Relaxed structures: Fm-3m Cu(111) on P63/mmc LaSeF(0001)

6 cells of Cu(111) on 2 of LaSeF(0001), with [1-21] along [2-1-10]; the film is strained by −3.8% and −3.8% in the plane and +2.3% along its normal. The learned potential PET-MAD placed the film on the substrate, for up to three pairs of terminations. DFT then relaxed up to 6 Å on each side of the interface, with the rest of the substrate held and the rest of the film rigid, and the same atoms of each slab alone.

The interface (36 Cu, 10 F, 10 La and 10 Se atoms), relaxed in r2SCAN+rVV10:
66
Lattice="-2.1027 3.642 0 -6.308 -3.642 0 0 0 46.08" pbc="T T F"
Se -6.18 -3.568 6.961
F -2.372 -1.369 8.247
La -2.009 1.266 8.547
F -6.209 -1.161 8.885
La -6.407 1.154 8.989
Se -4.14 0.04 10.822
Se -0.072 -0.041 10.857
F -4.205 -2.428 12.889
La -6.308 -1.214 12.889
La -2.103 -1.214 12.889
F -2.103 1.214 12.889
Se -4.205 0 14.938
Se 0 0 14.938
La -4.205 -2.428 16.986
F -6.308 -1.214 16.986
F -2.103 -1.214 16.986
La -2.103 1.214 16.986
Se -4.205 0 19.034
Se 0 0 19.034
F -4.205 -2.428 21.082
La -6.308 -1.214 21.082
La -2.103 -1.214 21.082
F -2.103 1.214 21.082
Se -6.304 -3.637 23.149
Se -4.215 -0.002 23.118
La -4.215 -2.42 25.108
La -2.121 1.199 25.23
F -4.114 2.48 25.193
F -6.421 -1.267 25.315
Se -4.265 -0.022 26.844
Cu -0.694 1.103 28.584
Cu -2.773 2.343 28.647
Cu -4.937 -1.346 28.744
Cu -7.032 -0.116 28.654
Cu -2.756 -0.076 28.736
Cu -4.921 1.137 28.83
Cu -5.616 -2.508 30.779
Cu -3.523 -1.276 30.83
Cu -5.637 -0.08 30.832
Cu -1.414 -0.084 30.778
Cu -3.509 1.151 30.831
Cu -1.404 2.331 30.775
Cu -6.343 -1.257 32.921
Cu -4.242 -0.038 32.922
Cu -6.347 1.175 32.927
Cu -2.136 1.172 32.919
Cu -4.24 2.392 32.93
Cu -2.135 3.598 32.868
Cu -4.947 -1.248 35.026
Cu -7.05 -0.034 35.026
Cu -2.844 -0.034 35.026
Cu -4.947 1.18 35.026
Cu -0.742 1.18 35.026
Cu -2.844 2.394 35.026
Cu -5.651 -2.469 37.104
Cu -3.548 -1.255 37.104
Cu -5.651 -0.041 37.104
Cu -1.445 -0.041 37.104
Cu -3.548 1.173 37.104
Cu -1.445 2.387 37.104
Cu -6.351 -1.255 39.189
Cu -4.248 -0.041 39.189
Cu -6.351 1.173 39.189
Cu -2.146 1.173 39.189
Cu -4.248 2.387 39.189
Cu -2.146 3.601 39.189

The slab of P63/mmc LaSeF(0001) alone (10 F, 10 La and 10 Se atoms), relaxed in r2SCAN+rVV10:
30
Lattice="-2.1027 3.642 0 -6.308 -3.642 0 0 0 33.6" pbc="T T F"
Se -6.18 -3.568 6.775
F -2.372 -1.369 8.061
La -2.009 1.266 8.361
F -6.209 -1.161 8.699
La -6.407 1.154 8.804
Se -4.14 0.04 10.636
Se -0.072 -0.041 10.671
F -4.205 -2.428 12.704
La -6.308 -1.214 12.704
La -2.103 -1.214 12.704
F -2.103 1.214 12.704
Se -4.205 0 14.752
Se 0 0 14.752
La -4.205 -2.428 16.8
F -6.308 -1.214 16.8
F -2.103 -1.214 16.8
La -2.103 1.214 16.8
Se -4.205 0 18.848
Se 0 0 18.848
F -4.205 -2.428 20.896
La -6.308 -1.214 20.896
La -2.103 -1.214 20.896
F -2.103 1.214 20.896
Se -4.27 -0.038 22.936
Se -6.229 -3.596 22.98
La -2.192 1.161 24.823
F -4.094 2.491 24.922
La -6.204 1.271 25.192
F -6.576 -1.361 25.534
Se -4.092 0.062 26.828

The strained slab of Fm-3m Cu(111) alone (36 Cu atoms), relaxed in r2SCAN+rVV10:
36
Lattice="-2.1027 3.642 0 -6.308 -3.642 0 0 0 24" pbc="T T F"
Cu -4.905 -1.327 6.739
Cu -7.008 -0.113 6.739
Cu -2.802 -0.113 6.739
Cu -4.905 1.101 6.738
Cu -0.7 1.101 6.739
Cu -2.802 2.315 6.738
Cu -5.612 -2.53 8.83
Cu -3.509 -1.316 8.83
Cu -5.612 -0.102 8.83
Cu -1.407 -0.102 8.83
Cu -3.509 1.112 8.83
Cu -1.407 2.326 8.83
Cu -6.341 -1.266 10.937
Cu -4.238 -0.052 10.937
Cu -6.341 1.162 10.937
Cu -2.136 1.162 10.937
Cu -4.238 2.376 10.937
Cu -2.136 3.59 10.937
Cu -4.926 -1.287 13.038
Cu -7.029 -0.073 13.038
Cu -2.824 -0.073 13.038
Cu -4.926 1.141 13.038
Cu -0.721 1.141 13.038
Cu -2.824 2.355 13.038
Cu -5.63 -2.508 15.117
Cu -3.528 -1.294 15.117
Cu -5.63 -0.08 15.117
Cu -1.425 -0.08 15.117
Cu -3.528 1.134 15.117
Cu -1.425 2.348 15.117
Cu -6.33 -1.294 17.202
Cu -4.228 -0.081 17.202
Cu -6.33 1.133 17.202
Cu -2.125 1.133 17.202
Cu -4.228 2.347 17.202
Cu -2.125 3.561 17.202

The interface (36 Cu, 10 F, 10 La and 10 Se atoms), relaxed in r2SCAN+rVV10:
66
Lattice="-2.1027 3.642 0 -6.308 -3.642 0 0 0 48" pbc="T T F"
F -5.739 -0.89 6.924
La -6.52 1.086 8.033
Se -4.24 -0.021 9.63
Se -0.001 0 9.708
La -6.312 -1.221 11.723
F -6.278 1.228 11.74
F -2.119 1.2 11.704
La -4.191 2.431 11.701
Se -4.205 0 13.771
Se 0 0 13.771
La -4.205 -2.428 15.819
F -6.308 -1.214 15.819
F -2.103 -1.214 15.819
La -2.103 1.214 15.819
Se -4.205 0 17.867
Se 0 0 17.867
F -4.205 -2.428 19.916
La -6.308 -1.214 19.916
La -2.103 -1.214 19.916
F -2.103 1.214 19.916
Se -4.205 0 21.964
Se 0 0 21.964
F -6.332 -1.232 24.049
La -6.284 1.224 23.997
La -2.112 1.205 24
F -4.177 2.441 23.997
Se -4.174 0.013 26.003
Se -2.113 3.626 26.129
La -6.11 -1.113 27.639
F -6.493 1.091 28.543
Cu -6.383 1.09 30.651
Cu -2.17 1.094 30.662
Cu -4.266 2.312 30.682
Cu -2.188 3.515 30.694
Cu -6.399 -1.346 30.807
Cu -4.266 -0.119 30.752
Cu -4.985 -1.317 32.812
Cu -7.098 -0.084 32.8
Cu -2.879 -0.101 32.793
Cu -4.997 1.121 32.772
Cu -0.791 1.105 32.826
Cu -2.885 2.322 32.786
Cu -5.721 -2.472 34.914
Cu -3.615 -1.262 34.901
Cu -1.516 -0.052 34.909
Cu -5.719 -0.045 34.893
Cu -3.62 1.164 34.889
Cu -1.514 2.384 34.898
Cu -4.312 -2.487 37.003
Cu -6.415 -1.273 37.003
Cu -2.209 -1.273 37.003
Cu -4.312 -0.059 37.003
Cu -0.107 -0.059 37.003
Cu -2.209 1.155 37.003
Cu -5.016 -1.28 39.082
Cu -7.119 -0.066 39.082
Cu -2.913 -0.066 39.082
Cu -5.016 1.148 39.082
Cu -0.81 1.148 39.082
Cu -2.913 2.362 39.082
Cu -5.716 -2.494 41.167
Cu -3.613 -1.28 41.167
Cu -5.716 -0.066 41.167
Cu -1.511 -0.066 41.167
Cu -3.613 1.148 41.167
Cu -1.511 2.362 41.167

The slab of P63/mmc LaSeF(0001) alone (10 F, 10 La and 10 Se atoms), relaxed in r2SCAN+rVV10:
30
Lattice="-2.1027 3.642 0 -6.308 -3.642 0 0 0 35.84" pbc="T T F"
F -5.739 -0.89 6.974
La -6.52 1.086 8.082
Se -4.24 -0.021 9.68
Se -0.001 0 9.757
La -6.312 -1.221 11.773
F -6.278 1.228 11.79
F -2.119 1.2 11.753
La -4.191 2.431 11.751
Se -4.205 0 13.821
Se 0 0 13.821
La -4.205 -2.428 15.869
F -6.308 -1.214 15.869
F -2.103 -1.214 15.869
La -2.103 1.214 15.869
Se -4.205 0 17.917
Se 0 0 17.917
F -4.205 -2.428 19.965
La -6.308 -1.214 19.965
La -2.103 -1.214 19.965
F -2.103 1.214 19.965
Se -4.205 0 22.014
Se 0 0 22.014
La -4.19 -2.419 24.053
F -6.33 -1.227 24.069
F -2.079 -1.201 24.078
La -2.11 1.21 24.061
Se -4.198 0.004 26.095
Se -8.383 0.015 26.157
La -6.109 -1.101 27.755
F -6.92 0.86 28.889
